Relaxed structures: P6/mmm CoSn(0001) on Cmc21 MoP2(010)

2 cells of CoSn(0001) on 3 of MoP2(010), with [11-20] along [001]; the film is strained by +4.5% and −4.6% in the plane and +0.2% along its normal. The learned potential PET-MAD placed the film on the substrate, for up to three pairs of terminations. DFT then relaxed up to 6 Å on each side of the interface, with the rest of the substrate held and the rest of the film rigid, and the same atoms of each slab alone.

The interface (18 Co, 18 Mo, 36 P and 18 Sn atoms), relaxed in r2SCAN+rVV10:
90
Lattice="0 4.9901 0 -9.467 0 0 0 0 40.96" pbc="T T F"
P -7.896 3.589 6.576
P -4.74 3.589 6.576
P -1.584 3.589 6.576
Mo -6.314 4.972 7.928
Mo -3.158 4.972 7.928
Mo -0.003 4.972 7.928
P -7.892 1.905 7.977
P -4.737 1.905 7.977
P -1.581 1.905 7.977
P -7.893 4.399 9.66
P -4.737 4.399 9.66
P -1.581 4.399 9.66
Mo -6.316 2.489 9.892
Mo -3.16 2.489 9.892
Mo -0.005 2.489 9.892
P -7.896 1.008 11.097
P -4.74 1.008 11.097
P -1.584 1.008 11.097
P -6.311 3.476 12.189
P -3.156 3.476 12.189
P 0 3.476 12.189
Mo -7.889 0 13.388
Mo -4.734 0 13.388
Mo -1.578 0 13.388
P -6.311 1.903 13.658
P -3.156 1.903 13.658
P 0 1.903 13.658
P -6.311 4.398 15.206
P -3.156 4.398 15.206
P 0 4.398 15.206
Mo -7.889 2.495 15.477
Mo -4.734 2.495 15.477
Mo -1.578 2.495 15.477
P -6.311 0.981 16.675
P -3.156 0.981 16.675
P 0 0.981 16.675
P -7.901 3.497 17.775
P -4.725 3.495 17.765
P -1.562 3.527 17.767
Mo -9.461 0.041 19.023
Mo -3.154 0.025 18.963
Mo -6.32 4.97 18.985
P -7.855 1.903 19.23
P -4.779 1.875 19.19
P -1.547 1.941 19.215
P -4.753 4.336 20.813
P -1.589 4.481 20.831
Mo -3.147 2.56 20.925
P -7.845 4.366 20.858
Mo -6.28 2.457 21.014
Mo -9.438 2.571 21.01
P -7.951 1.031 22.299
P -4.585 0.974 22.262
Co -2.529 0.101 22.644
P -1.641 2.035 22.641
Co -6.131 1.135 23.704
Sn -6.047 3.618 23.679
Co -3.562 2.286 23.778
Co -8.456 2.326 23.957
Co -1.144 3.521 24.027
Co -8.396 4.726 23.993
Sn -1.104 0.936 24.86
Sn -4.471 1.065 25.906
Sn -7.439 1.049 25.981
Sn -2.867 3.55 25.952
Sn -9.116 3.5 26.135
Sn -1.26 1.033 27.928
Co -3.648 4.787 28.041
Co -5.963 1.054 28.073
Co -8.293 2.27 28.119
Co -3.64 2.303 28.082
Sn -5.966 3.542 28.068
Co -1.266 3.522 28.115
Co -8.283 4.792 28.1
Sn -7.505 1.046 30.17
Sn -4.436 1.045 30.17
Sn -9.17 3.54 30.17
Sn -2.771 3.542 30.17
Co -5.971 1.048 32.235
Co -1.238 3.543 32.235
Sn -1.241 1.046 32.299
Co -8.345 2.288 32.261
Co -3.603 2.292 32.261
Sn -5.975 3.541 32.299
Co -8.337 4.787 32.261
Co -3.611 4.784 32.261
Sn -7.494 1.048 34.395
Sn -4.449 1.046 34.395
Sn -9.183 3.541 34.395
Sn -2.76 3.543 34.395

The strained slab of P6/mmm CoSn(0001) alone (18 Co and 18 Sn atoms), relaxed in r2SCAN+rVV10:
36
Lattice="0 4.9901 0 -9.467 0 0 0 0 24" pbc="T T F"
Sn -1.227 1.07 6.563
Sn -5.961 3.565 6.563
Co -8.323 2.311 6.931
Co -3.595 2.313 6.93
Co -8.329 4.808 6.93
Co -3.59 4.806 6.931
Co -5.955 1.069 6.974
Co -1.221 3.564 6.974
Sn -7.476 1.064 8.962
Sn -4.436 1.064 8.963
Sn -9.17 3.559 8.963
Sn -2.743 3.559 8.962
Sn -1.223 1.065 11.031
Co -8.323 2.312 11.046
Co -3.589 2.312 11.046
Sn -5.957 3.56 11.031
Co -8.322 4.807 11.046
Co -3.59 4.807 11.046
Co -5.956 1.065 11.064
Co -1.222 3.56 11.064
Sn -7.49 1.066 13.143
Sn -4.421 1.065 13.143
Sn -9.155 3.559 13.143
Sn -2.756 3.561 13.143
Co -5.956 1.068 15.208
Co -8.33 2.308 15.234
Co -3.588 2.311 15.234
Co -1.222 3.563 15.208
Co -8.322 4.806 15.234
Co -3.596 4.803 15.234
Sn -1.226 1.065 15.272
Sn -5.96 3.56 15.272
Sn -7.479 1.067 17.368
Sn -4.434 1.065 17.367
Sn -9.168 3.56 17.367
Sn -2.745 3.562 17.368
